Relaxed structures: P4/nmm HfSiS(001) on P42/mnm MoO2(100)

8 cells of HfSiS(001) on 7 of MoO2(100), with [110] along [010]; the film is strained by −1.2% and −4.7% in the plane and +3.4% along its normal. The learned potential PET-MAD placed the film on the substrate, for up to three pairs of terminations. DFT then relaxed up to 6 Å on each side of the interface, with the rest of the substrate held and the rest of the film rigid, and the same atoms of each slab alone.

The interface (32 Hf, 35 Mo, 70 O, 32 S and 32 Si atoms), relaxed in r2SCAN+rVV10:
201
Lattice="0 4.912 0 -18.9399 0 0 0 0 43.2" pbc="T T F"
O -17.593 0.172 6.785
O -14.887 0.172 6.785
O -12.181 0.172 6.785
O -9.476 0.172 6.785
O -6.77 0.172 6.785
O -4.064 0.172 6.785
O -1.359 0.172 6.785
Mo -16.238 0.019 8.125
Mo -13.532 0.019 8.125
Mo -10.827 0.019 8.125
Mo -8.121 0.019 8.125
Mo -5.415 0.019 8.125
Mo -2.71 0.019 8.125
Mo -0.004 0.019 8.125
O -17.588 3.776 8.997
O -14.883 3.776 8.997
O -12.177 3.776 8.997
O -9.471 3.776 8.997
O -6.766 3.776 8.997
O -4.06 3.776 8.997
O -1.354 3.776 8.997
O -16.234 1.397 9.368
O -13.528 1.397 9.368
O -10.822 1.397 9.368
O -8.117 1.397 9.368
O -5.411 1.397 9.368
O -2.705 1.397 9.368
O 0.001 1.397 9.368
Mo -17.588 2.443 10.541
Mo -14.882 2.443 10.541
Mo -12.177 2.443 10.541
Mo -9.471 2.443 10.541
Mo -6.765 2.443 10.541
Mo -4.059 2.443 10.541
Mo -1.354 2.443 10.541
O -16.235 3.531 11.545
O -13.529 3.531 11.545
O -10.824 3.531 11.545
O -8.118 3.531 11.545
O -5.412 3.531 11.545
O -2.707 3.531 11.545
O -0.001 3.531 11.545
O -17.587 1.068 11.866
O -14.881 1.068 11.866
O -12.175 1.068 11.866
O -9.47 1.068 11.866
O -6.764 1.068 11.866
O -4.058 1.068 11.866
O -1.353 1.068 11.866
Mo -16.234 0 12.957
Mo -13.528 0 12.957
Mo -10.823 0 12.957
Mo -8.117 0 12.957
Mo -5.411 0 12.957
Mo -2.706 0 12.957
Mo 0 0 12.957
O -17.587 3.811 13.997
O -14.892 3.818 14.018
O -12.166 3.812 14.002
O -9.482 3.816 14.004
O -6.752 3.817 14.005
O -4.067 3.812 14.001
O -1.345 3.817 14.021
O -18.93 1.344 14.386
O -16.246 1.338 14.379
O -10.825 1.317 14.367
O -5.409 1.318 14.368
O -13.534 1.394 14.437
O -2.703 1.387 14.433
O -8.117 1.406 14.45
Mo -17.574 2.475 15.379
Mo -14.986 2.481 15.383
Mo -12.056 2.48 15.377
Mo -9.605 2.487 15.38
Mo -6.63 2.489 15.38
Mo -4.172 2.48 15.377
Mo -1.27 2.478 15.384
O -8.118 3.539 16.428
O -13.533 3.552 16.446
O -18.924 3.635 16.499
O -16.254 3.645 16.5
O -2.706 3.564 16.454
O -10.832 3.666 16.49
O -5.4 3.667 16.489
O -14.893 1.241 17.03
O -1.345 1.228 17.035
O -9.48 1.279 17.04
O -6.755 1.275 17.036
O -17.584 1.304 17.051
O -12.163 1.295 17.052
O -4.074 1.301 17.052
Mo -13.509 4.895 17.705
Mo -8.117 4.9 17.694
Mo -2.741 4.896 17.72
Mo -18.901 0.017 17.791
Mo -16.261 0.029 17.796
Mo -10.822 0.046 17.795
Mo -5.413 0.048 17.797
O -1.377 4.407 19.002
O -14.85 4.455 19.028
O -9.43 4.619 19.085
O -6.807 4.574 19.077
O -12.214 4.686 19.11
O -4.026 4.72 19.131
O -17.591 4.764 19.19
S -10.631 0.646 21.788
S -5.891 0.649 21.791
S -15.366 0.65 21.786
S -1.159 0.651 21.782
S -17.733 3.069 21.768
S -12.998 3.076 21.762
S -8.261 3.078 21.76
S -3.527 3.073 21.765
Hf -17.732 0.63 22.799
Hf -12.997 0.632 22.803
Hf -8.262 0.633 22.804
Hf -3.527 0.632 22.802
Hf -15.364 3.089 22.804
Hf -10.63 3.089 22.806
Hf -5.895 3.09 22.806
Hf -1.16 3.088 22.803
Si -18.916 1.86 24.966
Si -16.549 1.86 24.966
Si -14.181 1.86 24.967
Si -11.814 1.86 24.967
Si -9.446 1.86 24.967
Si -7.079 1.86 24.967
Si -4.711 1.86 24.967
Si -2.343 1.86 24.967
Si -18.916 4.316 24.965
Si -16.549 4.316 24.965
Si -14.181 4.316 24.966
Si -11.814 4.316 24.966
Si -9.446 4.316 24.966
Si -7.079 4.317 24.966
Si -4.711 4.316 24.966
Si -2.343 4.316 24.965
Hf -15.365 0.632 27.139
Hf -10.63 0.632 27.139
Hf -5.895 0.632 27.139
Hf -1.16 0.632 27.139
Hf -17.733 3.088 27.139
Hf -12.998 3.088 27.139
Hf -8.263 3.088 27.139
Hf -3.528 3.088 27.139
S -17.733 0.632 28.095
S -12.998 0.632 28.095
S -8.262 0.632 28.095
S -3.528 0.632 28.095
S -15.365 3.088 28.095
S -10.63 3.088 28.095
S -5.895 3.088 28.095
S -1.16 3.088 28.095
S -15.364 0.633 30.127
S -10.629 0.633 30.127
S -5.894 0.633 30.127
S -1.159 0.633 30.127
S -17.731 3.089 30.127
S -12.996 3.089 30.127
S -8.261 3.089 30.127
S -3.526 3.089 30.127
Hf -17.731 0.631 31.084
Hf -12.996 0.631 31.084
Hf -8.261 0.631 31.084
Hf -3.526 0.631 31.084
Hf -15.364 3.087 31.084
Hf -10.629 3.087 31.084
Hf -5.894 3.087 31.084
Hf -1.159 3.087 31.084
Si -18.915 1.86 33.229
Si -16.548 1.861 33.228
Si -14.18 1.86 33.229
Si -11.813 1.861 33.228
Si -9.445 1.86 33.229
Si -7.078 1.861 33.228
Si -4.71 1.86 33.229
Si -2.344 1.861 33.228
Si -18.916 4.317 33.228
Si -16.548 4.316 33.229
Si -14.181 4.317 33.228
Si -11.813 4.316 33.229
Si -9.446 4.317 33.228
Si -7.078 4.316 33.229
Si -4.711 4.317 33.228
Si -2.343 4.316 33.229
Hf -15.365 0.632 35.362
Hf -10.63 0.632 35.362
Hf -5.895 0.632 35.362
Hf -1.16 0.632 35.362
Hf -17.732 3.088 35.362
Hf -12.997 3.088 35.362
Hf -8.262 3.088 35.362
Hf -3.527 3.088 35.362
S -17.733 0.632 36.392
S -12.998 0.632 36.392
S -8.263 0.632 36.392
S -3.528 0.632 36.392
S -15.366 3.088 36.392
S -10.63 3.088 36.392
S -5.896 3.088 36.392
S -1.161 3.088 36.392

The strained slab of P4/nmm HfSiS(001) alone (32 Hf, 32 S and 32 Si atoms), relaxed in r2SCAN+rVV10:
96
Lattice="0 4.912 0 -18.9399 0 0 0 0 28" pbc="T T F"
S -15.377 0.556 6.642
S -10.642 0.556 6.642
S -5.907 0.556 6.642
S -1.172 0.556 6.642
S -17.745 3.012 6.642
S -13.01 3.012 6.642
S -8.275 3.012 6.642
S -3.54 3.012 6.642
Hf -17.745 0.556 7.702
Hf -13.01 0.556 7.701
Hf -8.275 0.556 7.701
Hf -3.54 0.556 7.702
Hf -15.377 3.012 7.702
Hf -10.642 3.012 7.701
Hf -5.907 3.012 7.702
Hf -1.172 3.012 7.701
Si -18.928 1.784 9.855
Si -16.561 1.784 9.855
Si -14.193 1.784 9.855
Si -11.826 1.784 9.855
Si -9.459 1.784 9.855
Si -7.091 1.784 9.855
Si -4.724 1.784 9.855
Si -2.356 1.784 9.855
Si -18.929 4.24 9.855
Si -16.561 4.24 9.855
Si -14.194 4.24 9.855
Si -11.826 4.24 9.855
Si -9.459 4.24 9.855
Si -7.091 4.24 9.855
Si -4.724 4.24 9.855
Si -2.356 4.24 9.855
Hf -15.377 0.556 12.027
Hf -10.642 0.556 12.027
Hf -5.907 0.556 12.027
Hf -1.172 0.556 12.027
Hf -17.745 3.012 12.027
Hf -13.01 3.012 12.027
Hf -8.275 3.012 12.027
Hf -3.54 3.012 12.027
S -17.745 0.556 12.983
S -13.01 0.556 12.983
S -8.275 0.556 12.983
S -3.54 0.556 12.983
S -15.377 3.012 12.983
S -10.642 3.012 12.983
S -5.907 3.012 12.983
S -1.172 3.012 12.983
S -15.376 0.557 15.016
S -10.641 0.557 15.016
S -5.906 0.557 15.016
S -1.171 0.557 15.016
S -17.743 3.013 15.016
S -13.008 3.013 15.016
S -8.274 3.013 15.016
S -3.538 3.013 15.016
Hf -17.744 0.556 15.973
Hf -13.008 0.556 15.973
Hf -8.274 0.556 15.973
Hf -3.539 0.556 15.973
Hf -15.376 3.012 15.973
Hf -10.641 3.012 15.973
Hf -5.906 3.012 15.973
Hf -1.171 3.012 15.973
Si -18.928 1.785 18.117
Si -16.561 1.785 18.117
Si -14.193 1.785 18.117
Si -11.826 1.785 18.117
Si -9.458 1.785 18.117
Si -7.091 1.785 18.117
Si -4.723 1.785 18.117
Si -2.356 1.785 18.117
Si -18.928 4.241 18.117
Si -16.56 4.24 18.117
Si -14.193 4.241 18.117
Si -11.825 4.24 18.117
Si -9.458 4.241 18.117
Si -7.09 4.24 18.117
Si -4.723 4.241 18.117
Si -2.355 4.24 18.117
Hf -15.377 0.557 20.251
Hf -10.642 0.557 20.251
Hf -5.907 0.557 20.251
Hf -1.172 0.557 20.251
Hf -17.744 3.013 20.251
Hf -13.009 3.013 20.251
Hf -8.274 3.013 20.251
Hf -3.539 3.013 20.251
S -17.745 0.556 21.281
S -13.01 0.556 21.281
S -8.275 0.556 21.281
S -3.54 0.556 21.281
S -15.378 3.012 21.281
S -10.643 3.012 21.281
S -5.908 3.012 21.281
S -1.173 3.012 21.281
